Relaxed surfaces of CaIn2Sb2 (R-3m)

Miller indices refer to the conventional cell with roughly a = 4.5 Å, c = 26.8 Å. A slab's termination, or an adsorbate's site, needn't be the most stable one. Unless it was free, the lattice is the bulk crystal's, which may come from another functional.

A (10-14) slab (5 Ca, 10 In and 10 Sb atoms), relaxed in r2SCAN+rVV10:
25
Lattice="4.4689 0 0 0 10.5253 0 0 0 29.875" pbc="T T F"
Sb 2.234 4.427 7.917
In 0 2.683 8.132
Sb 2.234 8.951 8.18
Ca 0 6.758 8.366
In 0 10.517 8.887
In 2.234 4.581 10.857
Sb 0 6.292 11.443
Ca 2.234 8.658 11.45
Sb 0 0.434 11.754
In 2.234 2.167 12.253
In 0 6.489 14.297
Sb 2.234 8.217 14.747
Ca 0 0 14.937
Sb 2.234 2.308 15.128
In 0 4.037 15.578
In 2.234 8.358 17.622
Sb 0 10.092 18.121
Ca 2.234 1.868 18.425
Sb 0 4.233 18.432
In 2.234 5.944 19.018
In 0 0.008 20.988
Ca 0 3.767 21.509
Sb 2.234 1.575 21.695
In 0 7.842 21.743
Sb 2.234 6.099 21.958

A (0001) slab (4 Ca, 8 In and 8 Sb atoms), relaxed in r2SCAN+rVV10:
20
Lattice="4.4689 0 0 0 7.7403 0 0 0 30.588" pbc="T T F"
In 2.227 3.621 6.757
In 4.461 0.025 8.315
Sb 2.227 6.156 8.623
Sb 4.461 2.714 8.713
Ca 2.227 1.445 10.653
Ca 4.461 5.073 10.786
Sb 4.461 0.02 12.556
Sb 2.227 3.882 12.745
In 4.461 2.535 13.948
In 2.227 6.524 13.872
In 4.461 2.535 16.73
In 2.227 6.524 16.654
Sb 4.461 5.177 17.856
Sb 2.227 1.298 18.046
Ca 2.227 3.986 19.815
Ca 4.461 7.614 19.949
Sb 2.227 6.345 21.888
Sb 4.461 2.903 21.979
In 2.227 1.294 22.287
In 4.461 5.438 23.845

A (1 0 -1 10) slab (6 Ca, 12 In and 12 Sb atoms), relaxed in r2SCAN+rVV10:
30
Lattice="4.4689 0 0 0 15.8296 0 0 0 28.4549" pbc="T T F"
Sb 2.234 5.235 7.479
In 0 6.746 8.182
Ca 0 3.261 8.77
In 2.234 10.729 9.217
Sb 2.234 1.016 9.322
Sb 0 8.744 10.046
In 0 15.307 10.19
Ca 2.234 6.572 10.847
Sb 0 4.282 11.712
In 2.234 2.477 11.883
In 0 13.282 12.117
Sb 2.234 11.577 12.227
Ca 0 9.496 13.163
Sb 2.234 7.28 13.983
In 2.234 0.853 14.145
In 0 5.515 14.31
Sb 0 14.917 14.472
Ca 2.234 12.702 15.292
Sb 0 10.62 16.228
In 2.234 8.915 16.338
In 0 3.891 16.572
Sb 2.234 2.085 16.743
Ca 0 15.626 17.608
In 2.234 6.89 18.265
Sb 2.234 13.453 18.409
Sb 0 5.351 19.133
In 0 11.468 19.238
Ca 2.234 3.106 19.685
In 2.234 15.452 20.273
Sb 0 1.132 20.976

A (10-11) slab (4 Ca, 8 In and 8 Sb atoms), relaxed in r2SCAN+rVV10:
20
Lattice="4.4689 0 0 -2.2344 9.2638 0 0 0 29.9628" pbc="T T F"
In 2.234 4.966 8.108
Sb 0 6.934 8.237
Ca 2.234 9.064 9.344
Sb 2.234 2.167 9.937
In 0 6.199 11.009
In 0 3.39 11.311
Sb 2.234 7.649 12.137
Ca 2.234 0.588 12.962
Sb 0 2.575 14.085
In 2.234 6.825 14.875
In 2.234 4.056 15.088
Sb 0 8.306 15.877
Ca 0 1.029 17
Sb 2.234 3.232 17.826
In 0 7.49 18.652
In 0 4.682 18.954
Sb 2.234 8.714 20.026
Ca 2.234 1.817 20.619
Sb 0 3.946 21.726
In 2.234 5.914 21.854
